Relaxed structures: P41212 SiO2(100) on Imma Zn2SnO4(100) [spinel (110)]

3 cells of SiO2(100) on 2 of Zn2SnO4(100), with [011] along [001]; the film is strained by +4.2% and +1.8% in the plane and −0.5% along its normal. The learned potential PET-MAD placed the film on the substrate, for up to three pairs of terminations. DFT then relaxed up to 6 Å on each side of the interface, with the rest of the substrate held and the rest of the film rigid, and the same atoms of each slab alone.

The interface (224 O, 48 Si, 32 Sn and 64 Zn atoms), relaxed in r2SCAN+rVV10:
368
Lattice="0 8.6596 0 -12.4719 0 0 0 0 57.6" pbc="T T F"
O -6.434 6.796 6.797
O -0.198 6.796 6.797
O -11.803 1.798 6.99
O -5.567 1.798 6.99
Sn -12.334 8.655 7.43
Sn -6.098 8.655 7.43
Zn -11.736 5.498 7.586
Zn -5.5 5.498 7.586
O -7.718 8.602 8.589
O -1.482 8.602 8.589
Zn -10.824 1.905 8.672
Zn -4.588 1.905 8.672
O -10.956 4.312 8.714
O -4.72 4.312 8.714
O -10.816 8.512 8.692
O -4.58 8.512 8.692
O -7.754 4.628 8.781
O -1.518 4.628 8.781
Zn -7.844 6.718 8.882
Zn -1.608 6.718 8.882
O -9.438 2.311 10.024
O -3.202 2.311 10.024
Zn -7.787 1.179 10.091
Zn -1.551 1.179 10.091
O -12.353 2.265 10.144
O -6.117 2.265 10.144
Sn -9.338 4.346 10.077
Sn -3.102 4.346 10.077
Sn -6.271 4.283 10.196
Sn -0.035 4.283 10.196
O -6.296 6.345 10.227
O -0.06 6.345 10.227
O -9.282 6.373 10.227
O -3.046 6.373 10.227
Zn -10.916 7.447 10.254
Zn -4.68 7.447 10.254
O -10.888 4.298 11.526
O -4.652 4.298 11.526
O -7.83 4.304 11.569
O -1.594 4.304 11.569
Zn -10.901 2.182 11.658
Zn -4.665 2.182 11.658
Zn -7.792 6.451 11.705
Zn -1.556 6.451 11.705
O -10.909 0.047 11.792
O -4.673 0.047 11.792
O -7.799 8.648 11.761
O -1.563 8.648 11.761
Sn -9.354 0 13.159
Sn -6.236 0 13.159
Sn -3.118 0 13.159
Sn 0 0 13.159
O -12.366 2.038 13.159
O -9.46 2.038 13.159
O -6.13 2.038 13.159
O -3.224 2.038 13.159
Zn -7.795 3.108 13.159
Zn -1.559 3.108 13.159
Zn -10.913 5.552 13.159
Zn -4.677 5.552 13.159
O -9.248 6.622 13.159
O -6.341 6.622 13.159
O -3.013 6.622 13.159
O -0.106 6.622 13.159
O -10.913 0.006 14.558
O -4.677 0.006 14.558
O -7.795 8.654 14.558
O -1.559 8.654 14.558
Zn -10.913 2.165 14.655
Zn -4.677 2.165 14.655
Zn -7.795 6.495 14.655
Zn -1.559 6.495 14.655
O -10.913 4.324 14.752
O -7.795 4.335 14.752
O -4.677 4.324 14.752
O -1.559 4.335 14.752
Zn -7.795 1.222 16.151
Zn -1.559 1.222 16.151
O -12.366 2.292 16.151
O -9.46 2.292 16.151
O -6.13 2.292 16.151
O -3.224 2.292 16.151
Sn -9.354 4.33 16.151
Sn -6.236 4.33 16.151
Sn -3.118 4.33 16.151
Sn 0 4.33 16.151
O -9.248 6.368 16.151
O -6.341 6.368 16.151
O -3.013 6.368 16.151
O -0.106 6.368 16.151
Zn -10.913 7.438 16.151
Zn -4.677 7.438 16.151
Zn -10.913 2.165 17.647
Zn -4.677 2.165 17.647
O -10.913 4.324 17.55
O -7.795 4.335 17.55
O -4.677 4.324 17.55
O -1.559 4.335 17.55
Zn -7.795 6.495 17.647
Zn -1.559 6.495 17.647
O -10.913 0.006 17.744
O -4.677 0.006 17.744
O -7.795 8.654 17.744
O -1.559 8.654 17.744
Sn -9.354 0 19.143
Sn -6.236 0 19.143
Sn -3.118 0 19.143
Sn 0 0 19.143
O -12.366 2.038 19.143
O -9.46 2.038 19.143
O -6.13 2.038 19.143
O -3.224 2.038 19.143
Zn -7.795 3.108 19.143
Zn -1.559 3.108 19.143
Zn -10.913 5.552 19.143
Zn -4.677 5.552 19.143
O -9.248 6.622 19.143
O -6.341 6.622 19.143
O -3.013 6.622 19.143
O -0.106 6.622 19.143
O -10.913 0.006 20.542
O -4.677 0.006 20.542
O -7.795 8.654 20.542
O -1.559 8.654 20.542
Zn -10.913 2.165 20.639
Zn -4.677 2.165 20.639
Zn -7.795 6.495 20.639
Zn -1.559 6.495 20.639
O -10.913 4.324 20.736
O -7.795 4.335 20.736
O -4.677 4.324 20.736
O -1.559 4.335 20.736
Zn -7.795 1.222 22.135
Zn -1.559 1.222 22.135
O -12.366 2.292 22.135
O -9.46 2.292 22.135
O -6.13 2.292 22.135
O -3.224 2.292 22.135
Sn -9.354 4.33 22.135
Sn -6.236 4.33 22.135
Sn -3.118 4.33 22.135
Sn 0 4.33 22.135
O -9.248 6.368 22.135
O -6.341 6.368 22.135
O -3.013 6.368 22.135
O -0.106 6.368 22.135
Zn -10.913 7.438 22.135
Zn -4.677 7.438 22.135
O -10.913 4.324 23.534
O -7.795 4.335 23.534
O -4.677 4.324 23.534
O -1.559 4.335 23.534
Zn -10.913 2.165 23.631
Zn -4.677 2.165 23.631
Zn -7.795 6.495 23.631
Zn -1.559 6.495 23.631
O -10.913 0.006 23.728
O -4.677 0.006 23.728
O -7.795 8.654 23.728
O -1.559 8.654 23.728
Sn -9.354 0 25.127
Sn -6.236 0 25.127
Sn -3.118 0 25.127
Sn 0 0 25.127
O -12.366 2.038 25.127
O -9.46 2.038 25.127
O -6.13 2.038 25.127
O -3.224 2.038 25.127
Zn -7.795 3.108 25.127
Zn -1.559 3.108 25.127
Zn -10.913 5.552 25.127
Zn -4.677 5.552 25.127
O -9.248 6.622 25.127
O -6.341 6.622 25.127
O -3.013 6.622 25.127
O -0.106 6.622 25.127
O -10.907 0.03 26.497
O -4.679 0.006 26.475
O -7.791 8.567 26.468
O -1.564 8.645 26.538
Zn -4.603 2.31 26.584
Zn -7.793 6.372 26.599
Zn -10.958 2.096 26.736
O -10.945 4.268 26.697
O -7.782 4.269 26.716
Zn -1.594 6.548 26.707
O -4.643 4.426 26.819
O -1.632 4.467 26.81
Zn -7.68 1.246 27.879
Zn -4.935 7.354 27.887
O -6.048 2.21 28.04
O -12.434 6.505 28.048
Zn -10.649 7.457 27.983
O -9.45 2.131 28.133
O -3.173 2.361 28.121
Sn -9.374 4.184 28.067
Sn -0.012 4.449 28.093
Zn -1.614 1.242 28.156
O -12.446 2.349 28.235
Sn -6.235 4.226 28.231
O -9.206 6.236 28.15
O -6.463 6.242 28.215
Sn -3.136 4.42 28.393
O -3.201 6.5 28.48
O -7.881 8.603 29.327
O -7.876 4.011 29.429
O -4.951 8.512 29.443
Zn -4.642 1.863 29.487
O -10.948 4.339 29.503
O -10.981 0.027 29.59
O -4.734 4.062 29.587
O -1.436 4.525 29.566
Zn -7.813 6.681 29.61
Zn -0.138 7.561 29.694
O -1.664 8.658 29.724
Zn -11.646 2.361 30.033
Sn -9.297 0.763 30.334
Sn -3.355 7.827 30.286
Zn -9.142 4.058 30.964
O -3.643 1.352 31.112
O -9.975 2.394 31.141
Zn -0.384 4.853 31.16
O -8.311 5.758 31.321
O -12.245 6.653 31.368
O -0.146 3.04 31.674
O -3.529 6.399 31.667
O -8.585 0.017 31.994
O -12.293 0.552 32.42
O -3.762 3.785 32.365
Si -3.519 2.166 32.498
O -5.92 5.384 32.47
Si -4.292 5.31 32.626
Si -7.504 5.556 32.725
Si -12.006 7.623 32.671
Si -0.457 2.002 32.886
O -2.045 1.891 33.132
O -10.515 7.416 33.274
O -8.19 4.214 33.407
Si -8.977 7.97 33.36
O -4.593 1.503 33.521
O -7.889 6.798 33.673
O -0.653 7.059 33.681
O -3.982 5.657 34.191
O -12.31 2.515 34.293
O -8.81 0.303 34.617
Si -4.601 0.809 34.975
Si -8.527 3.76 34.953
O -3.683 8.132 35.041
O -12.093 5.09 35.057
O -10.086 3.427 35.206
Si -0.452 6.469 35.165
O -6.13 0.374 35.306
O -7.617 2.492 35.326
Si -11.69 3.552 35.369
Si -3.462 6.574 35.417
Si -7.638 0.899 35.554
O -1.919 6.21 35.737
O -8.074 4.958 35.915
O -3.975 1.922 35.967
O -12.159 7.632 35.978
O -4.139 6.249 36.839
O -12.225 3.225 36.868
O -8.062 0.51 37.056
Si -3.808 2.477 37.466
Si -7.965 5.364 37.466
Si -12.123 8.251 37.466
O -0.593 0.889 37.65
O -4.75 3.776 37.65
O -8.907 6.663 37.65
O -10.586 0.006 37.768
O -2.272 2.893 37.768
O -6.429 5.779 37.768
Si -0.719 2.47 37.948
Si -4.876 5.357 37.948
Si -9.034 8.243 37.948
O -4.342 1.279 38.405
O -8.499 4.165 38.405
O -0.184 7.052 38.405
O -0.241 2.781 39.459
O -4.398 5.667 39.459
O -8.556 8.554 39.459
Si -4.494 0.76 39.926
Si -8.651 3.647 39.926
Si -0.337 6.533 39.926
O -7.712 2.345 40.116
O -11.869 5.232 40.116
O -3.554 8.118 40.116
O -6.032 0.35 40.232
O -10.189 3.237 40.232
O -1.874 6.123 40.232
Si -7.587 0.765 40.417
Si -11.744 3.652 40.417
Si -3.429 6.538 40.417
O -3.966 1.955 40.874
O -8.123 4.841 40.874
O -12.28 7.728 40.874
O -8.062 0.465 41.932
O -12.22 3.351 41.932
O -3.905 6.238 41.932
Si -3.808 2.477 42.394
Si -7.965 5.364 42.394
Si -12.123 8.251 42.394
O -0.593 0.889 42.578
O -4.75 3.776 42.578
O -8.907 6.663 42.578
O -10.586 0.006 42.696
O -2.272 2.893 42.696
O -6.429 5.779 42.696
Si -0.719 2.47 42.875
Si -4.876 5.357 42.875
Si -9.034 8.243 42.875
O -4.342 1.279 43.333
O -8.499 4.165 43.333
O -0.184 7.052 43.333
O -0.241 2.781 44.387
O -4.398 5.667 44.387
O -8.556 8.554 44.387
Si -4.494 0.76 44.854
Si -8.651 3.647 44.854
Si -0.337 6.533 44.854
O -7.712 2.345 45.044
O -11.869 5.232 45.044
O -3.554 8.118 45.044
O -6.032 0.35 45.16
O -10.189 3.237 45.16
O -1.874 6.123 45.16
Si -7.587 0.765 45.345
Si -11.744 3.652 45.345
Si -3.429 6.538 45.345
O -3.966 1.955 45.802
O -8.123 4.841 45.802
O -12.28 7.728 45.802
O -8.004 0.437 46.883
O -12.161 3.323 46.883
O -3.846 6.21 46.883
Si -3.766 2.433 47.329
Si -7.923 5.32 47.329
Si -12.081 8.206 47.329
O -2.224 2.882 47.527
O -6.381 5.768 47.527
O -10.538 8.655 47.527
O -0.531 0.858 47.579
O -4.688 3.744 47.579
O -8.845 6.631 47.579
Si -0.71 2.435 47.784
Si -4.868 5.322 47.784
Si -9.025 8.208 47.784
O -4.186 1.194 48.256
O -8.343 4.081 48.256
O -0.028 6.967 48.256
O -8.609 0.002 49.313
O -0.295 2.889 49.313
O -4.452 5.776 49.313
Si -7.457 0.98 49.764
Si -11.614 3.866 49.764
Si -3.3 6.753 49.764
O -6.02 0.389 49.873
Si -4.424 1.014 49.886
O -10.178 3.276 49.873
Si -8.581 3.9 49.886
O -1.863 6.162 49.873
Si -0.266 6.787 49.886
O -7.767 2.443 50.18
O -11.924 5.33 50.18
O -3.61 8.216 50.18
O -4.135 2.202 50.788
O -8.293 5.089 50.788
O -12.45 7.975 50.788

The strained slab of P41212 SiO2(100) alone (96 O and 48 Si atoms), relaxed in r2SCAN+rVV10:
144
Lattice="0 8.6596 0 -12.4719 0 0 0 0 32" pbc="T T F"
O -7.948 0.691 6.723
O -12.12 3.591 6.725
O -3.802 6.471 6.725
O -0.559 1 7.296
O -4.723 3.886 7.294
O -8.882 6.771 7.293
O -10.522 0.038 7.489
O -2.213 2.925 7.489
O -6.37 5.809 7.492
Si -3.739 2.728 7.617
Si -0.542 2.686 7.559
Si -7.897 5.615 7.618
Si -4.698 5.571 7.557
Si -12.048 8.5 7.619
Si -8.851 8.454 7.557
O -4.343 1.358 8.101
O -8.504 4.246 8.102
O -0.185 7.131 8.101
O -0.275 2.69 9.201
O -4.434 5.576 9.2
O -8.592 8.46 9.2
Si -4.526 0.738 9.613
Si -8.684 3.625 9.613
Si -0.369 6.511 9.613
O -7.769 2.325 9.782
O -11.924 5.214 9.783
O -3.61 8.099 9.783
O -6.058 0.373 9.909
O -10.216 3.257 9.909
O -1.901 6.144 9.912
Si -7.63 0.741 10.077
Si -11.785 3.63 10.08
Si -3.471 6.515 10.079
O -3.956 1.949 10.537
O -8.115 4.837 10.536
O -12.271 7.723 10.536
O -8.053 0.464 11.617
O -12.21 3.351 11.618
O -3.898 6.239 11.617
Si -3.795 2.464 12.067
Si -7.952 5.351 12.067
Si -12.11 8.237 12.067
O -0.58 0.876 12.252
O -4.737 3.763 12.252
O -8.894 6.649 12.252
O -2.258 2.879 12.37
O -6.416 5.766 12.37
O -10.573 8.652 12.37
Si -0.706 2.457 12.549
Si -4.863 5.344 12.549
Si -9.02 8.23 12.549
O -4.329 1.266 13.006
O -8.486 4.152 13.006
O -0.171 7.039 13.006
O -0.228 2.768 14.06
O -4.385 5.654 14.06
O -8.542 8.541 14.06
Si -4.481 0.747 14.527
Si -8.638 3.634 14.527
Si -0.323 6.52 14.527
O -7.698 2.332 14.717
O -11.856 5.219 14.717
O -3.541 8.105 14.717
O -6.018 0.337 14.834
O -10.175 3.224 14.834
O -1.861 6.11 14.834
Si -7.573 0.752 15.018
Si -11.73 3.638 15.018
Si -3.416 6.525 15.018
O -3.952 1.941 15.476
O -8.11 4.828 15.476
O -12.267 7.714 15.476
O -8.049 0.451 16.533
O -12.207 3.338 16.533
O -3.892 6.224 16.533
Si -3.795 2.464 16.995
Si -7.952 5.351 16.995
Si -12.11 8.237 16.995
O -0.58 0.876 17.179
O -4.737 3.763 17.179
O -8.894 6.649 17.179
O -2.258 2.879 17.297
O -6.416 5.766 17.297
O -10.573 8.652 17.297
Si -0.706 2.457 17.477
Si -4.863 5.344 17.477
Si -9.02 8.23 17.477
O -4.329 1.266 17.934
O -8.486 4.152 17.934
O -0.171 7.039 17.934
O -0.228 2.768 18.988
O -4.385 5.654 18.988
O -8.542 8.541 18.988
Si -4.481 0.747 19.455
Si -8.638 3.634 19.455
Si -0.323 6.52 19.455
O -7.698 2.332 19.645
O -11.856 5.219 19.645
O -3.541 8.105 19.645
O -6.018 0.337 19.762
O -10.175 3.224 19.762
O -1.861 6.11 19.762
Si -7.573 0.752 19.946
Si -11.73 3.638 19.946
Si -3.416 6.525 19.946
O -3.952 1.941 20.404
O -8.11 4.828 20.404
O -12.267 7.714 20.404
O -7.99 0.423 21.485
O -12.148 3.31 21.485
O -3.833 6.197 21.485
Si -3.753 2.42 21.93
Si -7.91 5.307 21.93
Si -12.068 8.193 21.93
O -2.21 2.869 22.128
O -6.367 5.755 22.128
O -10.525 8.642 22.128
O -0.517 0.845 22.18
O -4.675 3.731 22.18
O -8.832 6.618 22.18
Si -0.697 2.422 22.385
Si -4.854 5.308 22.385
Si -9.012 8.195 22.385
O -4.172 1.181 22.858
O -8.329 4.067 22.858
O -0.015 6.954 22.858
O -0.281 2.876 23.915
O -4.439 5.762 23.915
O -8.596 8.649 23.915
Si -7.444 0.967 24.365
Si -11.601 3.853 24.365
Si -3.286 6.74 24.365
O -6.007 0.376 24.474
Si -4.41 1 24.487
O -10.164 3.262 24.474
Si -8.568 3.887 24.487
O -1.85 6.149 24.474
Si -0.253 6.773 24.487
O -7.754 2.43 24.782
O -11.911 5.316 24.782
O -3.596 8.203 24.782
O -4.122 2.189 25.389
O -8.279 5.076 25.389
O -12.437 7.962 25.389

The interface (224 O, 48 Si, 32 Sn and 64 Zn atoms), relaxed in r2SCAN+rVV10:
368
Lattice="0 8.6596 0 -12.4719 0 0 0 0 57.6" pbc="T T F"
O -7.793 8.449 7.059
O -1.558 8.449 7.059
O -10.913 8.485 7.102
O -4.677 8.485 7.102
Zn -7.793 6.546 7.264
Zn -1.557 6.546 7.264
Sn -12.428 0.073 8.337
Sn -9.396 0.074 8.335
Sn -6.192 0.073 8.337
Sn -3.16 0.074 8.335
O -9.24 6.504 8.482
O -6.348 6.5 8.482
O -3.004 6.504 8.482
O -0.112 6.5 8.482
O -12.393 2.069 8.569
O -9.432 2.07 8.568
O -6.157 2.069 8.569
O -3.196 2.07 8.568
Zn -7.793 2.835 8.928
Zn -1.557 2.835 8.928
Zn -10.911 5.753 8.85
Zn -4.675 5.753 8.85
O -7.794 8.624 9.813
O -1.558 8.624 9.813
Zn -10.911 2.143 9.923
Zn -4.675 2.143 9.923
O -10.912 8.603 9.856
O -4.676 8.603 9.856
O -10.912 4.321 10.14
O -4.676 4.321 10.14
O -7.795 4.372 10.14
O -1.559 4.372 10.14
Zn -7.796 6.604 10.085
Zn -1.56 6.604 10.085
Zn -7.795 1.171 11.452
Zn -1.56 1.171 11.452
O -12.372 2.283 11.515
O -9.457 2.283 11.515
O -6.136 2.283 11.515
O -3.221 2.283 11.515
Sn -9.352 4.318 11.533
Sn -6.237 4.318 11.532
Sn -3.116 4.318 11.533
Sn -0.002 4.318 11.532
O -9.263 6.367 11.517
O -6.329 6.367 11.516
O -3.027 6.367 11.517
O -0.093 6.367 11.516
Zn -10.913 7.493 11.487
Zn -4.677 7.493 11.487
O -10.913 4.324 12.915
O -7.795 4.335 12.915
O -4.677 4.324 12.915
O -1.559 4.335 12.915
Zn -10.913 2.165 13.012
Zn -4.677 2.165 13.012
Zn -7.795 6.495 13.012
Zn -1.559 6.495 13.012
O -10.913 0.006 13.109
O -4.677 0.006 13.109
O -7.795 8.654 13.109
O -1.559 8.654 13.109
Sn -9.354 0 14.508
Sn -6.236 0 14.508
Sn -3.118 0 14.508
Sn 0 0 14.508
O -12.366 2.038 14.508
O -9.46 2.038 14.508
O -6.13 2.038 14.508
O -3.224 2.038 14.508
Zn -7.795 3.108 14.508
Zn -1.559 3.108 14.508
Zn -10.913 5.552 14.508
Zn -4.677 5.552 14.508
O -9.248 6.622 14.508
O -6.341 6.622 14.508
O -3.013 6.622 14.508
O -0.106 6.622 14.508
O -10.913 0.006 15.907
O -4.677 0.006 15.907
O -7.795 8.654 15.907
O -1.559 8.654 15.907
Zn -10.913 2.165 16.004
Zn -4.677 2.165 16.004
Zn -7.795 6.495 16.004
Zn -1.559 6.495 16.004
O -10.913 4.324 16.101
O -7.795 4.335 16.101
O -4.677 4.324 16.101
O -1.559 4.335 16.101
Zn -7.795 1.222 17.5
Zn -1.559 1.222 17.5
O -12.366 2.292 17.5
O -9.46 2.292 17.5
O -6.13 2.292 17.5
O -3.224 2.292 17.5
Sn -9.354 4.33 17.5
Sn -6.236 4.33 17.5
Sn -3.118 4.33 17.5
Sn 0 4.33 17.5
O -9.248 6.368 17.5
O -6.341 6.368 17.5
O -3.013 6.368 17.5
O -0.106 6.368 17.5
Zn -10.913 7.438 17.5
Zn -4.677 7.438 17.5
O -10.913 4.324 18.9
O -7.795 4.335 18.9
O -4.677 4.324 18.9
O -1.559 4.335 18.9
Zn -10.913 2.165 18.996
Zn -4.677 2.165 18.996
Zn -7.795 6.495 18.996
Zn -1.559 6.495 18.996
O -10.913 0.006 19.093
O -4.677 0.006 19.093
O -7.795 8.654 19.093
O -1.559 8.654 19.093
Sn -9.354 0 20.493
Sn -6.236 0 20.493
Sn -3.118 0 20.493
Sn 0 0 20.493
O -12.366 2.038 20.493
O -9.46 2.038 20.493
O -6.13 2.038 20.493
O -3.224 2.038 20.493
Zn -7.795 3.108 20.493
Zn -1.559 3.108 20.493
Zn -10.913 5.552 20.493
Zn -4.677 5.552 20.493
O -9.248 6.622 20.493
O -6.341 6.622 20.493
O -3.013 6.622 20.493
O -0.106 6.622 20.493
O -10.913 0.006 21.892
O -4.677 0.006 21.892
O -7.795 8.654 21.892
O -1.559 8.654 21.892
Zn -10.913 2.165 21.989
Zn -4.677 2.165 21.989
Zn -7.795 6.495 21.989
Zn -1.559 6.495 21.989
O -10.913 4.324 22.086
O -7.795 4.335 22.086
O -4.677 4.324 22.086
O -1.559 4.335 22.086
Zn -7.795 1.222 23.485
Zn -1.559 1.222 23.485
O -12.366 2.292 23.485
O -9.46 2.292 23.485
O -6.13 2.292 23.485
O -3.224 2.292 23.485
Sn -9.354 4.33 23.485
Sn -6.236 4.33 23.485
Sn -3.118 4.33 23.485
Sn 0 4.33 23.485
O -9.248 6.368 23.485
O -6.341 6.368 23.485
O -3.013 6.368 23.485
O -0.106 6.368 23.485
Zn -10.913 7.438 23.485
Zn -4.677 7.438 23.485
O -10.913 4.324 24.884
O -7.795 4.335 24.884
O -4.677 4.324 24.884
O -1.559 4.335 24.884
Zn -10.913 2.165 24.981
Zn -4.677 2.165 24.981
Zn -7.795 6.495 24.981
Zn -1.559 6.495 24.981
O -10.913 0.006 25.078
O -4.677 0.006 25.078
O -7.795 8.654 25.078
O -1.559 8.654 25.078
O -9.414 2.024 26.422
O -6.198 2.028 26.404
O -3.195 2.034 26.376
Sn -9.354 8.639 26.449
Sn -3.104 0.005 26.537
O -12.36 2.039 26.519
Zn -1.543 3.147 26.468
Zn -7.814 3.173 26.462
Zn -10.915 5.546 26.484
Zn -4.674 5.572 26.538
O -9.235 6.623 26.524
O -6.359 6.609 26.536
O -3.006 6.641 26.548
O -0.116 6.627 26.478
Sn -6.229 8.633 26.476
Sn -0.01 8.649 26.489
Zn -4.696 2.371 27.647
O -10.902 0.032 27.838
Zn -10.891 2.439 27.76
O -4.706 0.065 27.885
O -1.522 0.081 27.921
O -7.807 8.634 27.885
O -1.645 4.305 27.97
O -10.866 4.378 28.027
Zn -1.539 6.323 28.03
O -7.816 4.307 28.105
O -4.719 4.277 28.112
Zn -7.707 6.54 28.206
Zn -10.818 7.195 29.032
Zn -7.981 1.491 29.107
O -3.263 2.036 29.258
O -6.212 2.137 29.335
O -9.695 2.23 29.322
Sn -3.03 4.062 29.407
O -0.058 6.533 29.428
Zn -1.428 1.396 29.465
Sn -6.308 4.208 29.524
Sn -9.458 4.353 29.472
O -6.233 6.212 29.617
O -9.233 6.363 29.608
O -2.855 6.038 29.703
Zn -4.784 0.913 29.764
Zn -4.514 6.775 30.151
Sn -0.214 4.906 30.483
O -1.481 3.434 30.57
O -12.398 1.128 30.74
O -7.899 3.856 30.743
O -4.678 4.05 30.813
O -10.932 4.104 30.88
Zn -10.638 2.119 31.111
O -4.427 8.442 31.266
O -2.039 0.364 32.248
Si -0.468 0.759 32.234
O -9.103 2.18 32.195
O -0.612 5.732 32.223
Si -4.845 3.442 32.332
O -3.923 2.125 32.447
Si -3.64 0.537 32.485
Si -8.007 3.326 32.544
O -6.367 3.02 32.561
O -8.111 5.047 32.776
O -12.063 8.175 32.773
O -10.557 6.124 32.978
Si -9.01 6.267 32.969
Si -12.125 6.613 33.117
O -0.086 2 33.198
O -4.25 4.642 33.24
O -8.345 7.671 33.242
O -4.092 8.649 33.941
O -8.2 3.183 34.255
O -0.069 6.383 34.647
Si -4.079 5.174 34.749
Si -12.325 2.41 34.752
Si -8.127 8.202 34.797
O -10.774 2.755 35.016
O -0.729 3.746 34.965
O -5.031 6.453 34.992
O -6.572 8.551 34.992
O -9.093 0.768 35.063
O -2.559 5.6 35.1
Si -5.029 8.057 35.125
Si -9.199 2.387 35.196
Si -1.002 5.272 35.37
O -0.412 1.206 35.684
O -4.59 3.969 35.673
O -8.672 6.922 35.657
O -4.515 8.491 36.592
O -8.795 2.706 36.737
O -0.553 5.493 36.898
Si -0.563 0.65 37.206
Si -4.72 3.536 37.206
Si -8.878 6.423 37.206
O -3.779 2.238 37.391
O -7.936 5.124 37.391
O -12.093 8.011 37.391
O -2.1 0.235 37.509
O -6.257 3.121 37.509
O -10.414 6.008 37.509
Si -3.652 0.657 37.688
Si -7.809 3.543 37.688
Si -11.967 6.43 37.688
O -0.029 1.848 38.146
O -4.187 4.735 38.146
O -8.344 7.621 38.146
O -4.13 0.347 39.2
O -8.287 3.233 39.2
O -12.445 6.12 39.2
Si -12.349 2.367 39.667
Si -4.035 5.254 39.667
Si -8.192 8.14 39.667
O -9.132 0.782 39.856
O -0.817 3.669 39.856
O -4.974 6.555 39.856
O -10.812 2.777 39.973
O -2.497 5.663 39.973
O -6.654 8.55 39.973
Si -9.257 2.362 40.157
Si -0.942 5.249 40.157
Si -5.099 8.135 40.157
O -0.406 1.173 40.615
O -4.563 4.059 40.615
O -8.72 6.946 40.615
O -8.781 2.663 41.672
O -0.466 5.549 41.672
O -4.623 8.436 41.672
Si -0.563 0.65 42.134
Si -4.72 3.536 42.134
Si -8.878 6.423 42.134
O -3.779 2.238 42.319
O -7.936 5.124 42.319
O -12.093 8.011 42.319
O -2.1 0.235 42.437
O -6.257 3.121 42.437
O -10.414 6.008 42.437
Si -3.652 0.657 42.616
Si -7.809 3.543 42.616
Si -11.967 6.43 42.616
O -0.029 1.848 43.073
O -4.187 4.735 43.073
O -8.344 7.621 43.073
O -4.13 0.347 44.128
O -8.287 3.233 44.128
O -12.445 6.12 44.128
Si -12.349 2.367 44.594
Si -4.035 5.254 44.594
Si -8.192 8.14 44.594
O -9.132 0.782 44.784
O -0.817 3.669 44.784
O -4.974 6.555 44.784
O -10.812 2.777 44.901
O -2.497 5.663 44.901
O -6.654 8.55 44.901
Si -9.257 2.362 45.085
Si -0.942 5.249 45.085
Si -5.099 8.135 45.085
O -0.406 1.173 45.543
O -4.563 4.059 45.543
O -8.72 6.946 45.543
O -8.839 2.691 46.624
O -0.525 5.577 46.624
O -4.682 8.464 46.624
Si -0.605 0.694 47.069
Si -4.762 3.581 47.069
Si -8.92 6.467 47.069
O -2.148 0.245 47.268
O -3.841 2.27 47.32
O -6.305 3.132 47.268
O -7.998 5.156 47.32
O -10.462 6.019 47.268
O -12.155 8.043 47.32
Si -3.661 0.692 47.524
Si -7.818 3.579 47.524
Si -11.976 6.466 47.524
O -0.186 1.933 47.997
O -4.343 4.82 47.997
O -8.5 7.706 47.997
O -4.077 0.238 49.054
O -8.234 3.125 49.054
O -12.391 6.011 49.054
Si -9.386 2.147 49.504
Si -1.072 5.034 49.504
Si -5.229 7.92 49.504
Si -12.42 2.114 49.626
O -10.823 2.738 49.614
Si -4.105 5 49.626
O -2.508 5.625 49.614
Si -8.262 7.887 49.626
O -6.666 8.511 49.614
O -9.076 0.684 49.921
O -0.762 3.571 49.921
O -4.919 6.457 49.921
O -0.236 0.925 50.528
O -4.393 3.812 50.528
O -8.551 6.698 50.528
